Relaxed surfaces of CaLa2Si2S2 (R-3m)

Miller indices refer to the conventional cell with roughly a = 4.1 Å, c = 67.3 Å. A slab's termination, or an adsorbate's site, needn't be the most stable one. Unless it was free, the lattice is the bulk crystal's, which may come from another functional.

A (10-14) slab (6 Ca, 12 La, 12 S and 12 Si atoms), relaxed in r2SCAN:
42
Lattice="4.1032 0 0 0 22.9137 0 0 0 28.8751" pbc="T T F"
Si 0 2.114 8.029
La 2.052 4.319 8.775
La 2.052 0.304 9.495
S 0 6.398 9.474
Si 0 2.52 10.293
Ca 2.052 8.131 10.41
S 0 21.568 10.894
S 0 9.951 11.07
Si 2.052 2.727 11.453
Si 0 17.649 11.733
Ca 2.052 11.748 11.864
La 0 5.022 12.177
La 2.052 19.893 12.309
S 0 13.593 12.5
La 0 0.818 12.953
S 2.052 7.02 13
La 2.052 15.717 13.086
Ca 0 8.867 13.731
Si 2.052 3.124 13.783
Si 0 17.971 13.973
S 2.052 10.722 14.438
S 2.052 22.179 14.438
Si 0 3.473 14.902
Ca 0 12.577 15.144
Si 2.052 18.32 15.093
La 2.052 5.727 15.789
S 2.052 14.424 15.875
La 0 20.626 15.922
S 0 7.851 16.376
La 2.052 1.551 16.566
La 0 16.423 16.698
Ca 2.052 9.697 17.011
Si 0 3.796 17.142
Si 2.052 18.717 17.423
S 0 11.494 17.805
S 0 22.79 17.981
Ca 2.052 13.314 18.465
Si 0 18.924 18.582
S 0 15.046 19.401
La 2.052 21.14 19.38
La 2.052 17.125 20.1
Si 0 19.33 20.847

A (1 0 -1 10) slab (8 Ca, 16 La, 16 S and 16 Si atoms), relaxed in r2SCAN:
56
Lattice="4.1032 0 0 0 25.3553 0 0 0 28.8989" pbc="T T F"
Si 2.052 24.09 7.838
La 0 21.835 8.052
Si 0 24.681 8.886
La 2.052 1.681 9.186
S 0 3.879 9.26
Ca 2.052 5.787 9.65
S 2.052 20.538 9.637
S 0 7.779 9.821
Ca 2.052 9.685 10.175
S 0 11.69 10.292
La 2.052 13.821 10.549
Si 0 16.05 10.453
La 2.052 23.237 11.018
Si 0 0.279 11.108
Si 2.052 16.902 11.299
La 0 19.29 11.459
Si 2.052 0.813 12.154
La 0 3.212 12.254
S 2.052 5.45 12.399
Ca 0 7.389 12.648
S 2.052 9.379 12.934
S 0 22.056 12.853
Ca 0 11.357 13.148
S 2.052 13.331 13.393
Si 2.052 17.936 13.516
La 0 15.563 13.577
La 0 24.826 14.197
Si 2.052 1.871 14.32
Si 0 18.504 14.579
La 2.052 20.905 14.702
La 2.052 4.812 15.322
Si 0 2.44 15.383
S 0 7.044 15.506
Ca 2.052 9.018 15.751
S 0 10.996 15.965
S 2.052 23.674 16.046
Ca 2.052 12.987 16.251
S 0 14.925 16.5
La 2.052 17.163 16.645
Si 0 19.562 16.745
La 2.052 1.085 17.44
Si 0 3.473 17.6
Si 2.052 20.097 17.791
La 0 22.494 17.88
Si 2.052 4.325 18.446
La 0 6.554 18.35
S 2.052 8.685 18.607
Ca 0 10.69 18.724
S 2.052 12.596 19.078
Ca 0 14.588 19.249
S 0 25.192 19.262
S 2.052 16.496 19.639
La 0 18.695 19.713
Si 2.052 21.049 20.013
La 2.052 23.896 20.847
Si 0 21.64 21.061

A (1 0 -1 13) slab (16 Ca, 32 La, 32 S and 32 Si atoms), relaxed in r2SCAN:
112
Lattice="4.1032 0 0 0 54.3947 0 0 0 27.3563" pbc="T T F"
S 0 0.394 7.878
Si 2.052 5.406 8.407
Si 0 32.583 8.508
La 0 2.981 8.74
La 2.052 30.314 8.869
Si 2.052 50.123 9.044
Si 0 23.01 9.107
S 0 10.715 9.203
S 0 14.692 9.34
S 2.052 37.86 9.306
Si 0 6.105 9.392
La 2.052 8.499 9.362
Ca 2.052 12.677 9.378
S 0 18.661 9.388
La 2.052 20.817 9.408
S 2.052 41.83 9.388
S 2.052 45.794 9.383
La 0 47.953 9.365
Ca 2.052 16.638 9.485
Si 2.052 33.235 9.523
La 0 35.653 9.483
Ca 0 39.817 9.455
Ca 0 43.777 9.501
La 2.052 53.606 9.465
Si 0 51.152 9.669
Si 2.052 24.033 9.756
La 0 26.34 9.885
S 2.052 2.106 10.646
S 0 29.255 10.677
Si 0 7.332 11.439
La 2.052 4.956 11.641
Si 2.052 34.514 11.557
La 0 32.113 11.763
Si 0 52.47 11.766
Si 2.052 25.227 11.92
S 2.052 12.655 12.145
La 0 10.401 12.239
Ca 0 14.621 12.19
La 0 22.916 12.239
S 0 39.825 12.224
Ca 2.052 41.794 12.233
Ca 2.052 45.827 12.247
S 0 47.84 12.249
La 2.052 50.096 12.163
S 2.052 16.643 12.259
Ca 0 18.648 12.259
S 2.052 20.65 12.286
S 0 43.822 12.275
Si 2.052 7.995 12.413
La 2.052 37.569 12.352
Si 0 35.163 12.541
La 0 1.151 12.621
La 2.052 28.338 12.738
Si 2.052 53.14 12.782
Si 0 25.942 12.932
S 0 4.041 13.619
S 2.052 31.204 13.737
Si 2.052 9.302 14.424
La 0 6.907 14.618
Si 0 36.5 14.574
La 2.052 34.094 14.736
Si 2.052 0.082 14.815
Si 0 27.25 14.944
La 0 52.07 15.004
La 2.052 12.329 15.117
S 0 14.595 15.071
Ca 2.052 16.597 15.097
S 0 18.602 15.097
La 2.052 24.844 15.117
S 2.052 41.8 15.108
Ca 0 43.812 15.109
S 2.052 45.817 15.081
Ca 0 47.845 15.123
S 2.052 49.814 15.132
Ca 2.052 20.624 15.166
S 0 22.589 15.211
La 0 39.543 15.194
Si 0 10.018 15.436
La 2.052 3.132 15.594
Si 2.052 37.17 15.59
La 0 30.289 15.715
Si 0 0.73 15.799
Si 2.052 27.913 15.917
S 2.052 5.989 16.68
S 0 33.139 16.71
La 2.052 8.905 17.472
Si 0 11.212 17.6
Si 2.052 38.487 17.687
Si 0 2.01 17.833
La 0 14.428 17.948
Ca 0 18.607 17.871
La 0 36.034 17.891
Ca 2.052 45.863 17.855
Ca 2.052 49.822 17.901
La 2.052 53.987 17.874
S 2.052 16.584 17.969
S 2.052 20.553 18.016
Ca 0 22.568 17.978
La 0 26.746 17.994
Si 2.052 29.139 17.965
La 2.052 41.687 17.992
S 0 43.846 17.974
S 0 47.81 17.969
S 0 51.779 18.05
Si 2.052 12.234 18.249
S 2.052 24.53 18.154
Si 0 39.517 18.312
La 0 4.931 18.488
La 2.052 32.264 18.616
Si 2.052 2.662 18.848
Si 0 29.838 18.95
S 2.052 34.851 19.479

A (01-12) slab (6 Ca, 12 La, 12 S and 12 Si atoms), relaxed in r2SCAN:
42
Lattice="4.1032 0 0 0 22.5433 0 0 0 30.8522" pbc="T T F"
La 0 5.779 8.304
Si 2.052 3.6 8.83
S 2.052 7.573 9.351
Si 0 3.382 10.04
Ca 0 8.955 10.807
La 2.052 1.279 11.09
La 2.052 5.408 11.565
S 0 21.753 11.83
S 2.052 10.491 11.956
Si 0 3.219 12.47
S 0 7.144 12.904
La 2.052 19.977 12.922
Ca 0 11.93 13.296
Si 0 17.852 13.646
Si 2.052 3.074 13.662
Ca 2.052 8.642 14.164
La 0 0.836 14.448
S 2.052 13.44 14.5
Si 2.052 17.43 14.767
La 0 5.06 15.153
S 0 10.151 15.426
S 2.052 21.423 15.426
La 0 15.243 15.699
Si 2.052 2.873 16.085
S 2.052 6.863 16.352
La 0 19.467 16.404
Ca 2.052 11.661 16.688
Si 0 2.451 17.206
Si 2.052 17.229 17.19
Ca 0 8.373 17.556
La 2.052 0.326 17.93
S 0 13.159 17.948
Si 0 17.084 18.382
S 2.052 9.812 18.897
S 0 21.093 19.022
La 2.052 14.894 19.287
La 2.052 19.024 19.762
Ca 0 11.347 20.046
Si 0 16.921 20.812
S 2.052 12.73 21.501
Si 2.052 16.703 22.022
La 0 14.523 22.548

A (10-17) slab (8 Ca, 16 La, 16 S and 16 Si atoms), relaxed in r2SCAN with the first 21 atoms held:
56
Lattice="4.1032 0 0 -2.0516 23.9026 0 0 0 29.5112" pbc="T T F"
Ca 0 5.706 12.541
Si 2.052 15.249 12.8
La 2.052 21.539 12.999
S 2.052 7.637 13.089
La 0 17.638 13.179
Si 2.052 0.025 13.379
Ca 0 9.569 13.638
S 2.052 11.49 14.19
Si 0 0.447 14.486
La 0 13.677 14.644
S 0 20.205 14.756
La 2.052 2.83 14.867
Si 2.052 16.06 15.026
S 0 5.016 15.321
Ca 2.052 6.938 15.873
Si 0 16.482 16.133
La 0 22.772 16.332
S 0 8.87 16.422
La 2.052 18.87 16.512
Si 0 1.258 16.711
Ca 2.052 10.801 16.971
Si 2.052 22.067 7.893
La 2.052 0.427 8.319
S 0 17.781 8.297
S 0 2.601 8.714
Ca 2.052 4.506 9.339
La 0 20.264 9.462
Si 0 13.994 9.562
La 2.052 16.419 9.627
S 0 6.414 9.782
Si 2.052 22.681 10.095
Ca 2.052 8.297 10.407
S 0 10.187 10.879
La 2.052 12.345 11.197
Si 0 23.162 11.166
S 2.052 18.959 11.401
La 0 1.649 11.587
Si 0 14.763 11.686
S 2.052 3.803 12.023
S 0 12.701 17.489
Si 2.052 1.775 17.795
La 2.052 14.865 17.946
S 2.052 21.479 18.235
La 0 4.113 18.288
Si 0 17.26 18.346
S 2.052 6.268 18.633
Ca 0 8.182 19.095
Si 2.052 17.626 19.461
La 0 0.263 19.57
S 2.052 10.064 19.725
La 0 19.893 19.858
Si 2.052 2.381 20.002
Ca 0 11.987 20.174
S 2.052 13.874 20.823
La 0 16.069 21.2
Si 2.052 18.382 21.626
